Relaxed structures from a DFT study of Mo on Hf's site in a stack of monoclinic HfO2(010) between Mo(110) electrodes with 5.6 more O per nm²

They can include metastable forms and reference structures, such as a clean host or a free molecule. Learned potentials proposed many of the starting structures, and made any amorphous part.

A periodic cell (Hf55Mo76O124, net moment 3 μB), relaxed in HSE06:
255
Lattice="10.59 0 0 -1.6816 10.0883 0 -0.1836 -0.7258 30.254" pbc="T T T"
Mo 7.865 5.659 0.031
Mo 7.601 0.506 0.112
Mo 4.986 2.501 0.077
Mo 7.642 3.091 0.108
Mo -0.055 6.482 0.098
Mo 8.12 8.325 0.067
Mo 0.208 9.127 0.139
Mo -0.162 3.836 0.152
Mo 3.764 3.443 2.14
Mo 4.012 6.122 2.131
Mo 4.23 8.794 2.123
Mo 7.004 9.499 2.146
Mo 0.788 0.044 2.156
Mo 3.496 0.726 2.18
Mo 6.187 1.391 2.156
Mo 8.974 2.092 2.247
Mo 1.031 2.717 2.192
Mo 9.15 4.777 2.244
Mo 1.311 5.455 2.236
Mo 6.671 6.788 2.23
Mo -1.161 7.417 2.225
Mo 1.54 8.1 2.218
Mo 6.47 4.105 2.256
Mo 7.425 0.412 4.389
Mo 10.116 1.075 4.395
Mo 2.262 1.754 4.388
Mo 4.964 2.422 4.369
Mo 7.676 3.109 4.38
Mo -0.188 3.764 4.429
Mo 2.526 4.467 4.384
Mo 5.202 5.104 4.402
Mo 7.943 5.781 4.428
Mo 0.058 6.446 4.432
Mo 2.791 7.152 4.404
Mo 5.495 7.798 4.382
Mo 8.213 8.481 4.428
Mo 0.315 9.135 4.415
Mo 3.04 9.812 4.358
Mo 6.221 1.387 6.499
Mo 1.079 2.765 6.532
Mo 0.789 0.04 6.65
Mo 3.521 0.752 6.581
Mo 8.934 2.071 6.603
Mo 3.747 3.438 6.639
Mo 6.423 4.095 6.557
Mo 9.184 4.782 6.621
Mo 1.297 5.456 6.64
Mo 3.989 6.129 6.649
Mo 6.688 6.78 6.598
Mo 1.542 8.141 6.615
Mo 4.258 8.827 6.612
Mo 6.972 9.446 6.617
Mo -1.18 7.431 6.665
Mo 3.093 9.839 8.62
Mo 10.195 1.309 8.658
Mo 5.051 2.368 8.701
Mo 7.585 2.94 8.686
Mo 7.878 5.637 8.715
Mo 0.282 9.201 8.697
Mo 7.443 0.416 8.81
Mo 2.265 1.739 8.766
Mo -0.196 3.911 8.831
Mo 2.436 4.31 8.789
Mo 5.292 5.118 8.821
Mo 5.483 7.755 8.839
Mo 0.091 6.565 8.926
Mo 2.708 7.226 8.863
Mo 8.008 8.431 8.882
O 9.322 0.081 9.94
O 3.56 5.47 10.021
O -0.881 8.144 10.139
O 9.428 5.437 10.161
O -0.254 2.532 10.505
O 2.383 2.915 10.508
O 4.066 7.933 10.465
O 6.806 7.854 10.546
O 2.147 0.259 10.579
O 6.536 5.26 10.561
O 1.383 7.101 10.605
O 4.993 2.773 10.662
O 7.747 2.941 10.668
O 7.032 0.36 10.89
Hf 8.794 1.414 11.516
Hf 3.629 1.486 11.498
Hf 8.031 6.406 11.534
Hf 2.921 6.438 11.724
Hf 0.959 3.433 11.949
Hf 0.299 8.685 11.874
Hf 6.321 3.614 11.974
Hf 5.476 8.748 11.96
O 2.059 9.714 12.462
O 2.604 4.681 12.603
O 7.95 4.788 12.726
O 7.189 9.778 12.661
O -1.182 7.369 12.827
O -0.417 2.247 13.027
O 2.243 2.198 13.023
O 4.124 7.387 13.049
O 4.884 2.292 13.091
O 7.542 2.289 13.134
O 6.757 7.303 13.087
O 1.487 7.356 13.136
O 0.056 4.744 13.289
O 5.286 4.818 13.313
O -0.655 9.759 13.366
O 6.285 -0.307 13.533
Hf 3.676 3.685 14.122
Hf 8.973 3.678 14.124
Hf 8.173 8.708 14.068
Hf 2.87 8.766 14.154
Hf 0.16 6.428 14.527
Hf 0.961 1.356 14.574
Hf 6.266 1.428 14.6
Hf 5.47 6.453 14.569
O 9.846 0.336 15.211
O 4.495 0.394 15.214
O 3.71 5.414 15.205
O 9.035 5.402 15.215
O 2.388 2.779 15.557
O 7.705 2.807 15.62
O -1.041 7.823 15.608
O 1.591 7.844 15.623
O 6.897 7.839 15.582
O -0.244 2.792 15.662
O 5.038 2.836 15.688
O 4.235 7.837 15.671
O 1.072 5.385 15.992
O 6.376 5.384 16.024
O 1.88 0.352 16.063
O 7.169 0.387 16.105
Hf 3.61 1.433 16.732
Hf 8.918 1.42 16.748
Hf 2.8 6.448 16.716
Hf 8.098 6.454 16.709
Hf 0.219 8.7 17.145
Hf 5.523 8.706 17.148
Hf 1.039 3.675 17.157
Hf 6.363 3.66 17.197
O 3.632 -0.322 17.813
O 8.948 -0.335 17.796
O 2.782 4.706 17.795
O 8.083 4.743 17.823
O -0.363 2.293 18.191
O 4.903 2.288 18.17
O -1.21 7.347 18.165
O 4.073 7.291 18.187
O 2.267 2.293 18.266
O 7.597 2.317 18.303
O 1.434 7.323 18.273
O 6.736 7.321 18.262
O 0.142 4.737 18.638
O 6.295 -0.426 18.656
O 1.006 -0.335 18.661
O 5.431 4.733 18.655
Hf 3.715 3.686 19.329
Hf 8.985 3.68 19.333
Hf 2.856 8.697 19.301
Hf 8.159 8.731 19.308
Mo 6.124 1.317 19.66
Hf 1 1.403 19.749
Hf 5.436 6.474 19.746
Hf 0.143 6.455 19.76
O 9.853 0.374 20.401
O 3.689 5.431 20.407
O 8.996 5.457 20.399
O 4.51 0.313 20.457
O 2.43 2.797 20.801
O 1.569 7.847 20.801
O 6.862 7.876 20.782
O -0.187 2.8 20.85
O 5.043 2.844 20.872
O 7.834 2.97 20.912
O 4.213 7.841 20.894
O -1.07 7.863 20.881
O 7.191 0.417 21.243
O 6.346 5.444 21.247
O 1.903 0.382 21.278
O 1.059 5.411 21.254
Hf 3.655 1.425 21.909
Hf 8.911 1.454 21.863
Hf 2.789 6.474 21.923
Hf 8.07 6.487 21.905
Hf 1.063 3.657 22.336
Hf 6.37 3.667 22.283
Hf 0.221 8.729 22.348
Hf 5.493 8.789 22.316
O 8.912 -0.273 23.03
O 2.789 4.733 23.012
O 8.066 4.791 23.035
O 3.62 -0.295 23.074
O -0.361 2.294 23.39
O 4.924 2.286 23.395
O -1.226 7.37 23.415
O 4.048 7.359 23.449
O 6.703 7.374 23.446
O 2.283 2.298 23.502
O 7.571 2.311 23.462
O 1.419 7.344 23.456
O 0.148 4.734 23.825
O 5.426 4.731 23.829
O 1.008 -0.304 23.879
O 6.247 -0.3 23.855
Hf 3.705 3.69 24.478
Hf 8.987 3.703 24.456
Hf 2.861 8.774 24.54
Hf 8.157 8.777 24.467
Hf 6.268 1.456 24.919
Hf 0.152 6.437 24.919
Hf 5.444 6.454 24.911
Hf 1.016 1.406 24.991
O 9.018 5.423 25.615
O 9.946 0.328 25.716
O 3.729 5.363 25.653
O 4.61 0.365 25.777
O 7.68 2.877 25.929
O 6.928 7.878 25.934
O -0.272 2.812 26.024
O 5.073 2.825 26.041
O 2.377 2.87 26.029
O 1.599 7.8 25.955
O -1.025 7.844 26.145
O 4.255 7.765 26.219
O 7.292 0.355 26.307
O 6.399 5.486 26.427
O 2.09 0.361 26.506
O 1.033 5.416 26.469
Hf 8.879 1.523 27.067
Hf 2.789 6.366 27.135
Hf 8.133 6.502 27.123
Hf 3.68 1.671 27.167
Hf 0.306 8.654 27.443
Hf 5.677 8.765 27.386
Hf 6.413 3.748 27.522
Hf 0.886 3.615 27.589
O 8.046 4.859 28.273
O 8.686 -0.083 28.433
O 7.414 2.228 28.366
O -0.438 2.206 28.54
O 4.737 3.059 28.545
O 6.799 7.402 28.519
O 1.99 7.795 28.495
O 2.172 2.354 28.558
O 2.171 4.935 28.56
O -0.884 7.222 28.751
O 3.924 0.5 28.909
O 4.226 6.058 28.891
O 1.138 -0.274 28.968
O 4.519 8.79 29.083
Mo 9.938 0.405 30.078
Mo 2.16 1.014 30.214
Mo 2.164 3.67 30.238
Mo 5.022 4.492 30.2
Mo 2.481 6.356 30.17
Mo 5.414 7.079 30.194
Mo 2.681 9.005 30.215
